Relaxed point defects in Ca3YS4 (Pmmm)

Each is one defect in a periodic cell, named by the atoms that it adds and removes. Nearby atoms may have rearranged, and its site needn't be the most stable one. Unless it was free, the lattice is the bulk crystal's, which may come from another functional.

One S vacancy (Ca18S23Y6), relaxed in r2SCAN:
47
Lattice="0 5.6284 -8.0015 0 0 -16.0029 -11.9147 0 0" pbc="T T T"
Ca -9.929 2.818 -18
Ca -5.954 2.814 -17.994
Ca -1.989 2.814 -17.994
Ca -3.972 0 -15.996
S -11.908 2.808 -16.002
S -7.95 2.808 -16.002
S -3.972 2.814 -16.002
S -5.969 0 -13.957
S -1.974 0 -13.957
Ca -9.929 2.786 -14.011
Ca -5.955 2.813 -14.015
Ca -1.988 2.813 -14.015
Y -7.921 0 -11.988
Y -3.972 0 -11.999
Y -0.022 0 -11.988
S -7.939 2.813 -12.004
S -3.972 2.814 -12.002
S -0.004 2.813 -12.004
S -9.929 0 -10.055
S -5.969 0 -10.046
S -1.975 0 -10.046
Ca -9.929 2.81 -9.998
Ca -5.954 2.814 -9.993
Ca -1.989 2.814 -9.993
Ca -7.944 0 -7.996
Ca -3.972 0 -8.005
Ca 0 0 -7.996
S -11.908 2.82 -8.001
S -7.95 2.82 -8.001
S -3.972 2.815 -8
S -5.958 0 -5.955
S -1.985 0 -5.955
Ca -9.929 2.842 -6.01
Ca -5.955 2.815 -6.013
Ca -1.988 2.815 -6.013
S -9.929 0 -5.948
Y -7.937 0 -4.001
Y -3.972 0 -3.998
Y -0.006 0 -4.001
S -7.939 2.815 -4.003
S -3.972 2.815 -4.001
S -0.004 2.815 -4.003
S -9.929 0 -2.04
S -5.958 0 -2.038
S -1.985 0 -2.038
Ca -7.919 0 -0.02
Ca -0.025 0 -0.02
